Relaxed structures: Pm-3m SrTiO3(100) on P-3m1 La2O3(0001)

5 cells of SrTiO3(100) on 6 of La2O3(0001), with [010] along [11-20]; the film is strained by +4.5% and +0.6% in the plane and −1.2% along its normal. The learned potential PET-MAD placed the film on the substrate, for up to three pairs of terminations. DFT then relaxed up to 6 Å on each side of the interface, with the rest of the substrate held and the rest of the film rigid, and the same atoms of each slab alone.

The strained slab of Pm-3m SrTiO3(100) alone (75 O, 25 Sr and 25 Ti atoms), relaxed in r2SCAN+rVV10:
125
Lattice="3.9241 0 0 0 20.3902 0 0 0 30.72" pbc="T T F"
O 0.456 3.683 6.696
O 0.456 7.761 6.696
O 0.456 11.839 6.696
O 0.456 15.917 6.696
O 0.456 19.995 6.696
O 2.4 1.589 6.803
Ti 2.345 3.883 6.821
O 2.4 5.667 6.803
Ti 2.345 7.961 6.821
O 2.4 9.745 6.803
Ti 2.345 12.039 6.821
O 2.4 13.823 6.803
Ti 2.345 16.117 6.821
O 2.4 17.901 6.803
Ti 2.345 20.195 6.821
Sr 0.409 1.813 8.524
Sr 0.409 5.891 8.524
Sr 0.409 9.97 8.524
Sr 0.409 14.048 8.524
Sr 0.409 18.126 8.524
O 2.398 3.673 8.639
O 2.398 7.751 8.639
O 2.398 11.829 8.639
O 2.398 15.907 8.639
O 2.398 19.985 8.639
O 2.388 1.627 10.569
O 0.429 3.691 10.573
Ti 2.369 3.873 10.581
O 2.388 5.705 10.569
O 0.429 7.769 10.573
Ti 2.369 7.951 10.581
O 2.388 9.783 10.569
O 0.429 11.847 10.573
Ti 2.369 12.029 10.581
O 2.388 13.861 10.569
O 0.429 15.925 10.573
Ti 2.369 16.107 10.581
O 2.388 17.939 10.569
O 0.429 20.003 10.573
Ti 2.369 20.185 10.582
Sr 0.425 1.709 12.489
O 2.387 3.748 12.489
Sr 0.425 5.787 12.489
O 2.387 7.826 12.489
Sr 0.425 9.866 12.489
O 2.387 11.905 12.489
Sr 0.425 13.944 12.489
O 2.387 15.982 12.489
Sr 0.425 18.022 12.489
O 2.387 20.061 12.489
O 2.387 1.709 14.417
O 0.425 3.748 14.417
Ti 2.387 3.748 14.417
O 2.387 5.787 14.417
O 0.425 7.826 14.417
Ti 2.387 7.826 14.417
O 2.387 9.866 14.417
O 0.425 11.905 14.417
Ti 2.387 11.905 14.417
O 2.387 13.944 14.417
O 0.425 15.982 14.417
Ti 2.387 15.982 14.417
O 2.387 18.022 14.417
O 0.425 20.061 14.417
Ti 2.387 20.061 14.417
Sr 0.425 1.709 16.345
O 2.387 3.748 16.345
Sr 0.425 5.787 16.345
O 2.387 7.826 16.345
Sr 0.425 9.866 16.345
O 2.387 11.905 16.345
Sr 0.425 13.944 16.345
O 2.387 15.982 16.345
Sr 0.425 18.022 16.345
O 2.387 20.061 16.345
O 2.387 1.709 18.273
O 0.425 3.748 18.273
Ti 2.387 3.748 18.273
O 2.387 5.787 18.273
O 0.425 7.826 18.273
Ti 2.387 7.826 18.273
O 2.387 9.866 18.273
O 0.425 11.905 18.273
Ti 2.387 11.905 18.273
O 2.387 13.944 18.273
O 0.425 15.982 18.273
Ti 2.387 15.982 18.273
O 2.387 18.022 18.273
O 0.425 20.061 18.273
Ti 2.387 20.061 18.273
Sr 0.424 1.771 20.123
Sr 0.424 5.849 20.123
Sr 0.424 9.928 20.123
Sr 0.424 14.006 20.123
Sr 0.424 18.084 20.123
O 2.388 3.703 20.181
O 2.388 7.781 20.181
O 2.388 11.859 20.181
O 2.388 15.937 20.181
O 2.388 20.015 20.181
O 2.384 1.666 22.121
O 0.426 3.747 22.107
O 2.384 5.744 22.121
O 0.426 7.825 22.107
O 2.384 9.822 22.121
O 0.426 11.903 22.107
O 2.384 13.9 22.121
O 0.426 15.981 22.107
O 2.384 17.978 22.121
O 0.426 20.059 22.107
Ti 2.376 3.874 22.165
Ti 2.376 7.952 22.165
Ti 2.376 12.03 22.165
Ti 2.376 16.108 22.165
Ti 2.376 20.186 22.165
Sr 0.417 1.863 23.8
Sr 0.417 5.941 23.8
Sr 0.417 10.019 23.8
Sr 0.417 14.097 23.8
Sr 0.417 18.175 23.8
O 2.39 3.646 24.03
O 2.39 7.724 24.03
O 2.39 11.802 24.03
O 2.39 15.88 24.03
O 2.39 19.958 24.03

The interface (36 La, 129 O, 25 Sr and 25 Ti atoms), relaxed in r2SCAN+rVV10:
215
Lattice="3.9241 0 0 0 20.3902 0 0 0 50.4" pbc="T T F"
O 3.923 2.262 7.194
O 1.961 5.66 7.194
O 3.923 9.059 7.194
O 1.961 12.457 7.194
O 3.923 15.856 7.194
O 1.961 19.254 7.194
La 1.959 1.127 7.822
La 3.921 4.525 7.822
La 1.959 7.924 7.822
La 3.921 11.322 7.822
La 1.959 14.72 7.822
La 3.921 18.119 7.822
O 0.003 0.007 9.357
O 1.965 3.405 9.357
O 0.003 6.803 9.357
O 1.965 10.202 9.357
O 0.003 13.6 9.357
O 1.965 16.998 9.357
La 3.921 2.263 10.851
La 1.959 5.662 10.851
La 3.921 9.06 10.851
La 1.959 12.459 10.851
La 3.921 15.857 10.851
La 1.959 19.255 10.851
O 1.964 1.134 11.524
O 0.002 4.532 11.524
O 1.964 7.93 11.524
O 0.002 11.329 11.524
O 1.964 14.727 11.524
O 0.002 18.126 11.524
O 0 2.266 13.29
O 1.962 5.664 13.29
O 0 9.062 13.29
O 1.962 12.461 13.29
O 0 15.859 13.29
O 1.962 19.257 13.29
La 1.962 1.133 13.948
La 0 4.531 13.948
La 1.962 7.929 13.948
La 0 11.328 13.948
La 1.962 14.726 13.948
La 0 18.125 13.948
O 0 0 15.439
O 1.962 3.398 15.439
O 0 6.797 15.439
O 1.962 10.195 15.439
O 0 13.593 15.439
O 1.962 16.992 15.439
La 0 2.266 16.93
La 1.962 5.664 16.93
La 0 9.062 16.93
La 1.962 12.461 16.93
La 0 15.859 16.93
La 1.962 19.257 16.93
O 1.962 1.133 17.588
O 0 4.531 17.588
O 1.962 7.929 17.588
O 0 11.328 17.588
O 1.962 14.726 17.588
O 0 18.125 17.588
O 0.033 15.917 19.28
O 0.036 2.251 19.398
O 3.871 9.059 19.357
O 1.976 19.251 19.367
O 1.95 5.633 19.451
O 1.934 12.463 19.462
La 3.892 11.258 19.934
La 1.991 14.879 19.968
La 2.003 1.109 20.11
La 3.903 4.472 20.111
La 1.903 7.894 20.116
La 0.012 18.166 20.058
O 3.828 13.81 21.415
O 1.941 10.215 21.52
O 2.29 16.901 21.535
O 2.269 3.24 21.605
O 3.689 6.973 21.619
O 3.729 20.256 21.577
La 1.874 12.533 22.447
La 3.615 9.422 23.249
La 3.668 15.598 23.18
La 3.662 2.281 23.299
La 2.442 19.063 23.26
La 2.479 5.961 23.388
O 3.877 11.725 23.482
O 0.481 4.603 23.731
O 1.674 14.426 23.707
O 1.705 0.915 23.766
O 1.663 8.215 23.788
O 0.509 17.767 23.782
O 3.245 2.464 25.838
O 3.006 6.376 25.84
O 3.191 10.155 25.815
Sr 1.12 13.029 25.847
O 3.333 15.034 25.832
O 2.905 18.944 25.874
Sr 1.2 0.56 26.137
Sr 1.126 16.985 26.1
Sr 1.037 4.514 26.153
Sr 1.256 8.518 26.195
O 3.14 12.625 27.467
Ti 3.155 10.74 27.597
O 1.19 10.614 27.737
Ti 3.115 14.93 27.711
O 1.187 2.468 27.817
Ti 3.093 2.569 27.789
O 1.12 6.464 27.817
Ti 3.125 6.587 27.801
O 1.231 14.742 27.758
O 1.086 18.843 27.831
Ti 3.114 18.965 27.779
O 3.106 0.453 27.862
O 3.104 4.437 27.854
O 3.127 8.443 27.895
O 3.115 16.805 27.854
O 3.152 2.454 29.724
O 3.089 6.46 29.728
Sr 1.166 8.706 29.743
O 3.142 10.685 29.665
Sr 1.174 12.694 29.69
O 3.181 14.669 29.672
O 3.062 18.809 29.725
Sr 1.156 0.499 29.793
Sr 1.154 4.569 29.792
Sr 1.154 16.819 29.772
O 3.123 0.455 31.619
O 1.161 2.494 31.619
Ti 3.123 2.494 31.619
O 3.123 4.533 31.619
O 1.161 6.572 31.619
Ti 3.123 6.572 31.619
O 3.123 8.611 31.619
O 1.161 10.65 31.619
Ti 3.123 10.65 31.619
O 3.123 12.689 31.619
O 1.161 14.728 31.619
Ti 3.123 14.728 31.619
O 3.123 16.767 31.619
O 1.161 18.806 31.619
Ti 3.123 18.806 31.619
Sr 1.161 0.455 33.546
O 3.123 2.494 33.546
Sr 1.161 4.533 33.546
O 3.123 6.572 33.546
Sr 1.161 8.611 33.546
O 3.123 10.65 33.546
Sr 1.161 12.689 33.546
O 3.123 14.728 33.546
Sr 1.161 16.767 33.546
O 3.123 18.806 33.546
O 3.123 0.455 35.474
O 1.161 2.494 35.474
Ti 3.123 2.494 35.474
O 3.123 4.533 35.474
O 1.161 6.572 35.474
Ti 3.123 6.572 35.474
O 3.123 8.611 35.474
O 1.161 10.65 35.474
Ti 3.123 10.65 35.474
O 3.123 12.689 35.474
O 1.161 14.728 35.474
Ti 3.123 14.728 35.474
O 3.123 16.767 35.474
O 1.161 18.806 35.474
Ti 3.123 18.806 35.474
Sr 1.161 0.455 37.402
O 3.123 2.494 37.402
Sr 1.161 4.533 37.402
O 3.123 6.572 37.402
Sr 1.161 8.611 37.402
O 3.123 10.65 37.402
Sr 1.161 12.689 37.402
O 3.123 14.728 37.402
Sr 1.161 16.767 37.402
O 3.123 18.806 37.402
O 3.126 0.541 39.323
Ti 3.08 2.372 39.305
O 1.177 2.556 39.318
O 3.126 4.619 39.323
Ti 3.08 6.45 39.305
O 1.177 6.634 39.318
O 3.126 8.697 39.323
Ti 3.08 10.528 39.305
O 1.177 10.712 39.318
O 3.126 12.775 39.323
Ti 3.08 14.606 39.305
O 1.177 14.79 39.318
O 3.126 16.853 39.323
Ti 3.08 18.684 39.305
O 1.177 18.868 39.318
O 3.135 2.567 41.249
O 3.135 6.645 41.249
O 3.135 10.723 41.249
O 3.135 14.801 41.249
O 3.135 18.879 41.249
Sr 1.149 0.342 41.365
Sr 1.149 4.42 41.365
Sr 1.149 8.498 41.365
Sr 1.149 12.576 41.365
Sr 1.149 16.654 41.365
O 3.131 0.572 43.087
Ti 3.107 2.356 43.064
O 3.131 4.65 43.087
Ti 3.107 6.434 43.064
O 3.131 8.728 43.087
Ti 3.107 10.512 43.064
O 3.131 12.806 43.087
Ti 3.107 14.59 43.064
O 3.131 16.884 43.087
Ti 3.107 18.668 43.064
O 1.18 2.554 43.2
O 1.18 6.632 43.2
O 1.18 10.71 43.2
O 1.18 14.788 43.2
O 1.18 18.866 43.2

The strained slab of Pm-3m SrTiO3(100) alone (75 O, 25 Sr and 25 Ti atoms), relaxed in r2SCAN+rVV10:
125
Lattice="3.9241 0 0 0 20.3902 0 0 0 30.72" pbc="T T F"
O 3.112 2.591 6.685
O 3.113 6.669 6.685
O 3.114 10.747 6.686
O 3.114 14.825 6.685
O 3.112 18.903 6.685
Sr 1.151 0.31 6.92
Sr 1.151 4.388 6.92
Sr 1.15 8.466 6.92
Sr 1.15 12.544 6.92
Sr 1.152 16.622 6.92
O 3.113 0.497 8.604
Ti 3.114 2.377 8.556
O 1.15 2.493 8.61
O 3.113 4.575 8.604
Ti 3.113 6.455 8.556
O 1.15 6.571 8.61
O 3.113 8.653 8.604
Ti 3.112 10.533 8.556
O 1.151 10.649 8.61
O 3.113 12.731 8.604
Ti 3.113 14.611 8.556
O 1.151 14.727 8.61
O 3.113 16.809 8.604
Ti 3.114 18.689 8.556
O 1.15 18.805 8.61
O 3.112 2.537 10.534
O 3.112 6.614 10.534
O 3.113 10.693 10.534
O 3.113 14.77 10.534
O 3.112 18.849 10.534
Sr 1.15 0.408 10.597
Sr 1.151 4.486 10.597
Sr 1.15 8.564 10.596
Sr 1.15 12.642 10.597
Sr 1.151 16.72 10.597
O 3.112 0.46 12.447
O 1.15 2.499 12.447
Ti 3.112 2.499 12.447
O 3.112 4.538 12.447
O 1.15 6.577 12.447
Ti 3.112 6.577 12.447
O 3.112 8.616 12.447
O 1.15 10.655 12.447
Ti 3.112 10.655 12.447
O 3.112 12.694 12.447
O 1.15 14.733 12.447
Ti 3.112 14.733 12.447
O 3.112 16.772 12.447
O 1.15 18.811 12.447
Ti 3.112 18.811 12.447
Sr 1.15 0.46 14.375
O 3.112 2.499 14.375
Sr 1.15 4.538 14.375
O 3.112 6.577 14.375
Sr 1.15 8.616 14.375
O 3.112 10.655 14.375
Sr 1.15 12.694 14.375
O 3.112 14.733 14.375
Sr 1.15 16.772 14.375
O 3.112 18.811 14.375
O 3.112 0.46 16.303
O 1.15 2.499 16.303
Ti 3.112 2.499 16.303
O 3.112 4.538 16.303
O 1.15 6.577 16.303
Ti 3.112 6.577 16.303
O 3.112 8.616 16.303
O 1.15 10.655 16.303
Ti 3.112 10.655 16.303
O 3.112 12.694 16.303
O 1.15 14.733 16.303
Ti 3.112 14.733 16.303
O 3.112 16.772 16.303
O 1.15 18.811 16.303
Ti 3.112 18.811 16.303
Sr 1.15 0.46 18.231
O 3.112 2.499 18.231
Sr 1.15 4.538 18.231
O 3.112 6.577 18.231
Sr 1.15 8.616 18.231
O 3.112 10.655 18.231
Sr 1.15 12.694 18.231
O 3.112 14.733 18.231
Sr 1.15 16.772 18.231
O 3.112 18.811 18.231
Ti 3.069 2.376 20.134
O 1.166 2.56 20.147
Ti 3.069 6.454 20.134
O 1.166 6.638 20.147
Ti 3.069 10.532 20.134
O 1.166 10.716 20.147
Ti 3.069 14.611 20.134
O 1.166 14.794 20.147
Ti 3.069 18.689 20.134
O 1.166 18.873 20.147
O 3.115 0.545 20.151
O 3.115 4.623 20.151
O 3.115 8.701 20.151
O 3.115 12.78 20.151
O 3.115 16.858 20.151
O 3.124 2.571 22.077
O 3.124 6.649 22.077
O 3.124 10.727 22.077
O 3.124 14.805 22.077
O 3.124 18.883 22.077
Sr 1.138 0.347 22.194
Sr 1.138 4.425 22.194
Sr 1.138 8.503 22.194
Sr 1.138 12.581 22.194
Sr 1.138 16.659 22.194
O 3.12 0.577 23.916
Ti 3.096 2.36 23.893
O 3.12 4.655 23.916
Ti 3.096 6.438 23.893
O 3.12 8.733 23.916
Ti 3.096 10.517 23.893
O 3.12 12.811 23.916
Ti 3.096 14.595 23.893
O 3.12 16.889 23.916
Ti 3.096 18.673 23.893
O 1.169 2.559 24.029
O 1.169 6.637 24.029
O 1.169 10.715 24.029
O 1.169 14.793 24.029
O 1.169 18.871 24.029
